Relaxed structures: P4/mbm Ta3B2(111) on Cmc21 Bi2GeO5(110)

2 cells of Ta3B2(111) on 2 of Bi2GeO5(110), with [1-10] along [1-10]; the film is strained by −1.9% and −4.9% in the plane and +1.8% along its normal. The learned potential PET-MAD placed the film on the substrate, for up to three pairs of terminations. DFT then relaxed up to 6 Å on each side of the interface, with the rest of the substrate held and the rest of the film rigid, and the same atoms of each slab alone.

The strained slab of P4/mbm Ta3B2(111) alone (40 B and 60 Ta atoms), relaxed in r2SCAN+rVV10:
100
Lattice="0 8.3015 0 -10.712 0 0 0 0 25.6" pbc="T T F"
B -1.482 2.404 6.45
B -1.481 4.056 6.449
B -6.838 6.555 6.45
B -6.838 8.207 6.449
Ta -10.148 3.23 6.815
Ta -4.792 7.381 6.815
B -7.77 3.23 7.043
B -2.414 7.381 7.043
Ta -8.622 1.035 7.469
Ta -3.266 1.275 7.469
Ta -3.266 5.186 7.468
Ta -8.622 5.426 7.469
Ta -0.657 0.577 7.638
Ta -6.013 1.732 7.638
Ta -6.013 4.728 7.638
Ta -0.657 5.883 7.638
B -4.307 3.23 8.43
B -9.663 7.381 8.43
Ta -1.867 3.23 8.697
Ta -7.223 7.381 8.697
B -4.981 0.002 8.951
B -10.337 2.308 8.951
B -10.337 4.153 8.951
B -4.981 6.459 8.951
Ta -8.191 3.23 9.379
Ta -2.835 7.381 9.379
B -5.755 3.23 9.536
B -0.399 7.381 9.536
Ta -9.396 0.555 10.306
Ta -6.714 1.158 10.305
Ta -1.358 1.152 10.305
Ta -4.04 1.755 10.306
Ta -4.04 4.706 10.306
Ta -6.714 5.303 10.305
Ta -1.358 5.309 10.305
Ta -9.396 5.906 10.306
B -2.333 3.231 11.092
B -7.689 7.381 11.092
Ta -10.615 3.23 11.26
Ta -5.259 7.381 11.26
B -8.426 2.326 11.639
B -8.426 4.134 11.639
B -3.07 6.477 11.639
B -3.07 8.284 11.639
Ta -6.241 3.229 12.038
Ta -0.885 7.38 12.038
B -3.808 3.233 12.219
B -9.164 7.384 12.219
Ta -7.455 0.557 12.982
Ta -10.133 1.156 12.981
Ta -4.775 1.154 12.982
Ta -2.099 1.752 12.982
Ta -2.099 4.708 12.982
Ta -10.131 5.304 12.982
Ta -4.777 5.306 12.981
Ta -7.455 5.903 12.982
B -0.389 3.229 13.747
B -5.745 7.38 13.747
Ta -8.663 3.23 13.924
Ta -3.307 7.38 13.924
B -6.477 2.32 14.311
B -6.477 4.14 14.31
B -1.121 6.471 14.311
B -1.121 8.291 14.31
Ta -4.295 3.23 14.701
Ta -9.651 7.381 14.701
B -1.864 3.23 14.869
B -7.22 7.381 14.869
Ta -5.505 0.556 15.648
Ta -0.15 1.752 15.649
Ta -0.149 4.707 15.648
Ta -5.506 5.903 15.649
Ta -8.181 1.152 15.656
Ta -2.825 1.156 15.656
Ta -8.181 5.306 15.656
Ta -2.825 5.303 15.656
B -9.133 3.229 16.396
B -3.777 7.38 16.396
Ta -6.696 3.228 16.558
Ta -1.34 7.379 16.558
B -9.919 0.005 16.994
B -4.565 2.304 16.994
B -4.563 4.156 16.994
B -9.921 6.455 16.994
Ta -2.351 3.229 17.294
Ta -7.707 7.38 17.294
B -10.606 3.23 17.522
B -5.25 7.381 17.522
Ta -3.524 0.541 18.26
Ta -8.878 1.769 18.259
Ta -8.88 4.692 18.26
Ta -3.522 5.919 18.259
Ta -6.223 1.079 18.48
Ta -0.867 1.235 18.483
Ta -0.867 5.23 18.48
Ta -6.223 5.386 18.483
B -7.106 3.231 18.972
B -1.75 7.381 18.972
Ta -4.737 3.23 19.087
Ta -10.093 7.381 19.087
